Relaxed structures from a DFT study of Hg on Si's site in SiGe (F-43m)

They can include metastable forms and reference structures, such as a clean host or a free molecule. Learned potentials proposed many of the starting structures, and made any amorphous part.

A periodic cell (Ge256HgSi255, charge -1, net moment 1 μB), relaxed in r2SCAN:
512
Lattice="0 0 22.1869 -22.1869 0 0 0 -22.1869 0" pbc="T T T"
Ge -16.641 -19.411 0
Ge -11.091 -19.417 -0.001
Ge -5.547 -19.414 0
Ge 0 -19.411 0
Ge -19.415 -16.633 -0.002
Ge -8.322 -16.642 0
Ge -2.775 -16.638 -0.001
Ge -16.629 -13.875 0
Ge -11.095 -13.867 0
Ge -5.551 -13.872 0
Ge -22.184 -13.848 0.003
Ge -13.871 -11.092 -0.002
Ge -8.321 -11.095 0.001
Ge -2.774 -11.103 0.008
Ge -16.654 -8.322 0.003
Ge -11.095 -8.32 0
Ge -5.547 -8.323 0.003
Ge -19.404 -5.557 0.015
Ge -13.867 -5.544 -0.001
Ge -8.32 -5.547 0.002
Ge -2.782 -5.54 0.009
Ge -22.183 -2.777 0.004
Ge -16.637 -2.773 0.001
Ge -11.093 -2.772 0
Ge -5.551 -2.769 0.001
Ge -19.413 0 0.001
Ge -13.866 0.002 0
Ge -8.32 0.001 0
Ge -2.772 -0.001 0.002
Si -18.029 -12.472 1.348
Si -20.801 -20.799 1.387
Si -15.255 -20.799 1.386
Si -9.706 -20.801 1.387
Si -4.16 -20.801 1.387
Si -18.029 -18.022 1.384
Si -12.476 -18.031 1.386
Si -6.945 -18.038 1.386
Si -1.387 -18.024 1.387
Si -15.244 -15.262 1.381
Si -9.709 -15.254 1.386
Si -4.187 -15.28 1.389
Si -20.804 -15.244 1.383
Si -12.484 -12.479 1.384
Si -6.934 -12.482 1.387
Si -1.422 -12.511 1.414
Hg -20.759 -9.74 1.428
Si -15.259 -9.704 1.384
Si -9.708 -9.707 1.386
Si -4.159 -9.71 1.389
Si -17.99 -6.904 1.42
Si -12.482 -6.932 1.387
Si -6.934 -6.934 1.388
Si -1.392 -6.934 1.397
Si -20.797 -4.166 1.39
Si -9.707 -4.159 1.387
Si -4.169 -4.153 1.392
Si -15.226 -4.134 1.39
Si -18.026 -1.388 1.388
Si -12.47 -1.375 1.387
Si -6.936 -1.384 1.389
Si -1.386 -1.389 1.388
Ge -11.09 -22.18 2.774
Ge -19.415 -19.41 2.773
Ge -13.87 -19.41 2.773
Ge -8.326 -19.418 2.774
Ge -2.773 -19.412 2.773
Ge -5.566 -16.658 2.775
Ge -16.646 -16.63 2.771
Ge -11.096 -16.638 2.773
Ge -0.002 -16.633 2.772
Ge -13.874 -13.862 2.772
Ge -8.322 -13.868 2.774
Ge -2.811 -13.9 2.768
Ge -19.429 -13.834 2.758
Ge -16.666 -11.077 2.762
Ge -11.096 -11.093 2.773
Ge -5.547 -11.096 2.777
Ge -0.124 -11.139 2.831
Ge -13.871 -8.318 2.773
Ge -8.321 -8.321 2.775
Ge -2.773 -8.332 2.785
Ge -19.348 -8.218 2.839
Ge -22.172 -5.557 2.783
Ge -16.604 -5.512 2.769
Ge -11.094 -5.545 2.774
Ge -5.549 -5.547 2.778
Ge -19.411 -2.776 2.776
Ge -13.849 -2.754 2.775
Ge -8.321 -2.772 2.775
Ge -2.771 -2.775 2.778
Ge -16.64 0.002 2.774
Ge -5.546 0 2.775
Ge 0.001 0 2.775
Si -18.042 -15.233 4.145
Si -15.269 -12.466 4.147
Si -18.028 -20.798 4.159
Si -12.482 -20.796 4.16
Si -6.935 -20.8 4.161
Si -1.387 -20.8 4.16
Si -20.803 -18.022 4.158
Si -15.26 -18.021 4.157
Si -9.71 -18.026 4.16
Si -4.163 -18.029 4.161
Si -6.939 -15.257 4.161
Si -1.393 -15.252 4.161
Si -12.485 -15.249 4.158
Si -20.839 -12.472 4.158
Si -9.709 -12.48 4.159
Si -4.164 -12.485 4.166
Si -18.014 -9.666 4.173
Si -12.484 -9.704 4.159
Si -6.935 -9.708 4.162
Si -1.429 -9.734 4.204
Si -20.767 -6.904 4.196
Si -15.251 -6.927 4.164
Si -9.708 -6.933 4.16
Si -4.16 -6.937 4.161
Si -18.022 -4.159 4.166
Si -12.477 -4.156 4.162
Si -6.936 -4.159 4.162
Si -1.381 -4.166 4.159
Si -20.799 -1.388 4.161
Si -15.251 -1.382 4.162
Si -9.707 -1.384 4.161
Si -4.159 -1.387 4.161
Ge -13.867 -22.182 5.548
Ge -16.642 -19.41 5.545
Ge -11.096 -19.411 5.547
Ge -5.548 -19.415 5.548
Ge 0 -19.411 5.546
Ge -19.416 -16.631 5.541
Ge -13.871 -16.636 5.544
Ge -8.324 -16.641 5.548
Ge -2.775 -16.642 5.547
Ge -16.649 -13.857 5.538
Ge -11.096 -13.866 5.546
Ge -5.553 -13.869 5.549
Ge -19.425 -11.077 5.521
Ge -13.873 -11.091 5.543
Ge -8.322 -11.094 5.548
Ge -22.184 -8.322 5.533
Ge -11.095 -8.319 5.547
Ge -13.863 -5.544 5.549
Ge -8.323 -5.545 5.549
Ge -2.771 -5.55 5.547
Ge -16.639 -2.768 5.548
Ge -11.092 -2.77 5.549
Ge -5.546 -2.774 5.548
Ge -19.414 0.001 5.547
Ge -8.32 0.001 5.548
Ge -2.774 0.002 5.548
Ge 0 -13.875 5.558
Ge -2.815 -11.09 5.587
Ge -16.618 -8.32 5.569
Ge -5.551 -8.32 5.552
Ge -19.418 -5.512 5.583
Ge 0.001 -2.773 5.55
Si -20.801 -20.799 6.932
Si -15.254 -20.796 6.933
Si -9.708 -20.799 6.933
Si -4.162 -20.801 6.935
Si -18.03 -18.021 6.928
Si -12.484 -18.023 6.932
Si -6.935 -18.027 6.934
Si -1.389 -18.029 6.935
Si -20.806 -15.262 6.943
Si -9.711 -15.254 6.933
Si -4.162 -15.254 6.934
Si -15.261 -15.246 6.926
Si -18.04 -12.466 6.918
Si -12.485 -12.478 6.929
Si -6.939 -12.482 6.937
Si -1.394 -12.482 6.936
Si -20.803 -9.704 6.928
Si -9.709 -9.706 6.934
Si -18.023 -6.927 6.936
Si -12.478 -6.93 6.936
Si -6.937 -6.932 6.935
Si -1.381 -6.94 6.928
Si -15.253 -4.158 6.934
Si -9.707 -4.157 6.935
Si -4.158 -4.162 6.933
Si -18.026 -1.382 6.936
Si -12.481 -1.384 6.934
Si -6.933 -1.387 6.934
Si -1.387 -1.386 6.933
Si -15.237 -9.7 6.95
Si -4.191 -9.708 6.963
Si -20.797 -4.134 6.961
Ge -16.639 -22.182 8.32
Ge -19.414 -19.41 8.317
Ge -13.868 -19.41 8.319
Ge -8.321 -19.413 8.321
Ge -2.775 -19.415 8.321
Ge -16.643 -16.636 8.316
Ge -11.097 -16.639 8.319
Ge -5.548 -16.641 8.32
Ge -0.003 -16.648 8.328
Ge -19.416 -13.862 8.313
Ge -13.871 -13.864 8.316
Ge -8.325 -13.869 8.321
Ge -2.776 -13.868 8.324
Ge -16.644 -11.091 8.314
Ge -11.096 -11.093 8.319
Ge -5.568 -11.095 8.34
Ge -0.002 -11.092 8.316
Ge -19.414 -8.318 8.316
Ge -13.854 -8.317 8.333
Ge -8.323 -8.319 8.322
Ge -2.776 -8.318 8.321
Ge -16.638 -5.544 8.324
Ge -11.092 -5.544 8.322
Ge -5.547 -5.546 8.321
Ge -0.001 -5.544 8.32
Ge -19.412 -2.754 8.339
Ge -13.867 -2.771 8.321
Ge -8.319 -2.772 8.322
Ge -2.773 -2.774 8.32
Ge -11.094 0.002 8.321
Ge -5.547 0 8.322
Ge 0 0.002 8.321
Si -18.027 -20.796 9.705
Si -12.481 -20.798 9.706
Si -6.934 -20.801 9.707
Si -1.388 -20.801 9.707
Si -20.801 -18.031 9.711
Si -15.256 -18.023 9.703
Si -9.709 -18.026 9.706
Si -4.162 -18.028 9.707
Si -12.484 -15.252 9.703
Si -6.936 -15.254 9.706
Si -1.39 -15.256 9.709
Si -18.03 -15.249 9.702
Si -20.803 -12.479 9.704
Si -15.258 -12.478 9.702
Si -9.71 -12.481 9.706
Si -4.165 -12.482 9.71
Si -18.028 -9.704 9.703
Si -12.473 -9.705 9.714
Si -6.946 -9.706 9.718
Si -1.388 -9.707 9.705
Si -20.8 -6.932 9.705
Si -15.251 -6.93 9.71
Si -9.707 -6.932 9.709
Si -4.16 -6.933 9.708
Si -18.025 -4.156 9.71
Si -12.48 -4.158 9.707
Si -6.933 -4.16 9.708
Si -1.387 -4.161 9.708
Si -20.8 -1.375 9.717
Si -15.254 -1.384 9.706
Si -9.707 -1.386 9.707
Si -4.16 -1.388 9.707
Ge -19.413 -22.18 11.098
Ge -16.64 -19.411 11.091
Ge -11.094 -19.413 11.093
Ge -5.547 -19.414 11.094
Ge -0.001 -19.417 11.096
Ge -19.414 -16.638 11.091
Ge -13.868 -16.639 11.09
Ge -8.321 -16.641 11.093
Ge -2.775 -16.643 11.095
Ge -16.641 -13.866 11.091
Ge -11.096 -13.868 11.091
Ge -5.549 -13.869 11.095
Ge 0 -13.867 11.092
Ge -19.414 -11.093 11.091
Ge -13.868 -11.093 11.091
Ge -8.327 -11.095 11.098
Ge -2.774 -11.093 11.093
Ge -16.64 -8.319 11.092
Ge -11.089 -8.319 11.098
Ge -5.548 -8.32 11.095
Ge 0 -8.32 11.092
Ge -19.413 -5.545 11.093
Ge -13.865 -5.544 11.095
Ge -8.319 -5.546 11.095
Ge -2.774 -5.545 11.096
Ge -16.638 -2.77 11.095
Ge -11.093 -2.772 11.094
Ge -5.546 -2.773 11.095
Ge 0 -2.772 11.094
Ge -13.867 0.002 11.093
Ge -8.32 0 11.094
Ge -2.774 -0.001 11.095
Si -20.8 -20.801 12.481
Si -15.254 -20.799 12.479
Si -9.707 -20.8 12.48
Si -4.16 -20.801 12.481
Si -18.027 -18.026 12.477
Si -12.481 -18.026 12.478
Si -6.934 -18.028 12.48
Si -1.388 -18.029 12.48
Si -20.801 -15.254 12.478
Si -15.254 -15.254 12.476
Si -9.708 -15.254 12.479
Si -4.163 -15.256 12.48
Si -18.028 -12.48 12.478
Si -12.481 -12.48 12.477
Si -6.936 -12.482 12.48
Si -1.388 -12.481 12.479
Si -20.801 -9.707 12.479
Si -15.253 -9.706 12.478
Si -9.706 -9.706 12.481
Si -4.161 -9.707 12.48
Si -18.027 -6.933 12.479
Si -12.479 -6.932 12.48
Si -6.933 -6.933 12.482
Si -1.387 -6.934 12.48
Si -20.8 -4.159 12.48
Si -15.252 -4.157 12.48
Si -9.706 -4.16 12.481
Si -4.16 -4.16 12.482
Si -18.026 -1.384 12.48
Si -12.48 -1.386 12.48
Si -6.933 -1.387 12.481
Si -1.387 -1.388 12.482
Ge -19.413 -19.418 13.861
Ge -13.867 -19.413 13.866
Ge -8.32 -19.414 13.867
Ge -2.774 -19.415 13.869
Ge -16.639 -16.641 13.863
Ge -11.094 -16.641 13.866
Ge -5.547 -16.642 13.868
Ge 0 -16.642 13.865
Ge -19.413 -13.868 13.865
Ge -13.866 -13.868 13.862
Ge -8.32 -13.869 13.867
Ge -2.775 -13.869 13.864
Ge -16.639 -11.094 13.865
Ge -11.088 -11.095 13.86
Ge -5.548 -11.095 13.866
Ge 0.001 -11.095 13.866
Ge -19.412 -8.321 13.866
Ge -13.865 -8.319 13.864
Ge -8.322 -8.32 13.865
Ge -2.773 -8.321 13.867
Ge -16.638 -5.545 13.864
Ge -11.092 -5.546 13.868
Ge -5.546 -5.546 13.868
Ge 0.001 -5.547 13.867
Ge -19.412 -2.772 13.866
Ge -13.865 -2.772 13.868
Ge -8.319 -2.774 13.868
Ge -2.773 -2.774 13.869
Ge -16.639 0.001 13.867
Ge -11.093 0 13.867
Ge -5.546 -0.001 13.868
Ge -0.001 0.001 13.867
Si -20.801 -18.038 15.243
Si -18.026 -15.257 15.248
Si -15.25 -12.482 15.248
Si -12.468 -9.706 15.241
Si -6.939 -9.709 15.248
Si -18.026 -20.8 15.252
Si -12.48 -20.801 15.253
Si -6.933 -20.801 15.254
Si -1.387 -20.802 15.256
Si -15.254 -18.027 15.252
Si -9.707 -18.028 15.253
Si -4.16 -18.028 15.255
Si -12.481 -15.254 15.251
Si -6.933 -15.255 15.254
Si -1.388 -15.255 15.25
Si -20.8 -12.482 15.253
Si -9.707 -12.482 15.251
Si -4.161 -12.483 15.251
Si -18.025 -9.708 15.253
Si -1.387 -9.708 15.253
Si -20.799 -6.934 15.254
Si -15.252 -6.932 15.25
Si -9.705 -6.933 15.254
Si -4.16 -6.935 15.254
Si -18.025 -4.159 15.251
Si -12.48 -4.16 15.255
Si -6.932 -4.161 15.255
Si -1.385 -4.162 15.254
Si -20.798 -1.384 15.251
Si -15.253 -1.387 15.254
Si -9.706 -1.387 15.254
Si -4.159 -1.389 15.256
Ge -16.639 -19.415 16.639
Ge -11.093 -19.414 16.64
Ge -5.546 -19.415 16.641
Ge 0 -19.414 16.64
Ge -19.412 -16.658 16.622
Ge -13.867 -16.641 16.639
Ge -8.319 -16.642 16.64
Ge -2.773 -16.641 16.641
Ge -16.638 -13.869 16.634
Ge -11.092 -13.869 16.638
Ge -5.547 -13.868 16.64
Ge 0 -13.872 16.636
Ge -19.411 -11.096 16.64
Ge -13.846 -11.095 16.619
Ge -8.321 -11.095 16.639
Ge -2.774 -11.098 16.637
Ge -22.184 -8.323 16.64
Ge -16.635 -8.32 16.636
Ge -11.092 -8.32 16.639
Ge -5.556 -8.321 16.631
Ge -19.409 -5.547 16.638
Ge -13.867 -5.546 16.641
Ge -8.319 -5.546 16.641
Ge -2.771 -5.55 16.642
Ge -16.639 -2.774 16.641
Ge -11.092 -2.773 16.641
Ge -5.544 -2.775 16.643
Ge 0.001 -2.769 16.636
Ge -19.412 0.001 16.641
Ge -13.866 0 16.64
Ge -8.319 -0.001 16.641
Ge -2.773 -0.002 16.642
Si -20.8 -20.801 18.027
Si -15.253 -20.801 18.025
Si -9.706 -20.801 18.027
Si -4.16 -20.802 18.027
Si -18.026 -18.029 18.024
Si -12.48 -18.028 18.025
Si -6.932 -18.028 18.027
Si -1.387 -18.028 18.028
Si -20.798 -15.28 18
Si -15.253 -15.254 18.025
Si -9.707 -15.256 18.024
Si -4.159 -15.253 18.028
Si -18.021 -12.485 18.023
Si -12.477 -12.482 18.022
Si -6.936 -12.483 18.026
Si -1.384 -12.481 18.026
Si -20.798 -9.71 18.028
Si -15.223 -9.708 17.996
Si -9.707 -9.708 18.026
Si -4.176 -9.712 18.011
Si -18.026 -6.937 18.027
Si -12.479 -6.933 18.027
Si -6.933 -6.935 18.027
Si -1.383 -6.939 18.031
Si -20.795 -4.153 18.018
Si -15.255 -4.162 18.029
Si -9.705 -4.16 18.027
Si -4.157 -4.164 18.03
Si -18.026 -1.387 18.028
Si -12.48 -1.388 18.027
Si -6.932 -1.389 18.028
Si -1.385 -1.389 18.029
Ge -19.414 -19.412 19.414
Ge -13.866 -19.415 19.412
Ge -8.318 -19.415 19.414
Ge -2.774 -19.416 19.413
Ge -16.64 -16.642 19.412
Ge -11.092 -16.643 19.412
Ge -5.546 -16.641 19.414
Ge -0.001 -16.638 19.413
Ge -19.419 -13.9 19.376
Ge -13.863 -13.868 19.411
Ge -8.323 -13.869 19.412
Ge -2.772 -13.866 19.415
Ge -22.179 -11.103 19.413
Ge -16.6 -11.09 19.372
Ge -11.094 -11.093 19.413
Ge -5.55 -11.098 19.413
Ge -19.402 -8.332 19.414
Ge -13.866 -8.318 19.412
Ge -8.32 -8.321 19.414
Ge -2.793 -8.329 19.394
Ge -22.178 -5.54 19.405
Ge -16.64 -5.55 19.416
Ge -11.091 -5.545 19.413
Ge -5.545 -5.55 19.417
Ge -19.409 -2.775 19.416
Ge -13.867 -2.774 19.414
Ge -8.318 -2.774 19.414
Ge -2.769 -2.778 19.418
Ge -16.639 0.002 19.413
Ge -11.093 -0.001 19.414
Ge -5.545 -0.002 19.414
Ge 0.002 -0.001 19.416
Si -18.027 -20.8 20.8
Si -12.48 -20.801 20.799
Si -6.932 -20.802 20.8
Si -1.386 -20.8 20.801
Si -20.8 -18.024 20.8
Si -15.253 -18.029 20.798
Si -9.707 -18.029 20.799
Si -4.159 -18.028 20.8
Si -18.026 -15.252 20.794
Si -12.478 -15.256 20.798
Si -6.937 -15.255 20.799
Si -1.38 -15.245 20.807
Si -20.773 -12.511 20.764
Si -15.251 -12.482 20.793
Si -9.708 -12.481 20.799
Si -4.161 -12.481 20.803
Si -17.983 -9.734 20.758
Si -12.482 -9.707 20.799
Si -6.934 -9.708 20.8
Si -1.407 -9.719 20.78
Si -20.79 -6.934 20.795
Si -15.259 -6.94 20.806
Si -9.707 -6.934 20.8
Si -4.156 -6.939 20.804
Si -18.028 -4.166 20.806
Si -12.479 -4.161 20.8
Si -6.933 -4.162 20.802
Si -1.381 -4.168 20.806
Si -20.799 -1.389 20.802
Si -15.254 -1.386 20.8
Si -9.705 -1.388 20.8
Si -4.158 -1.389 20.802
Ge -19.356 -11.139 22.063
Ge -0.09 -8.256 22.097
Ge -13.859 -16.648 22.184
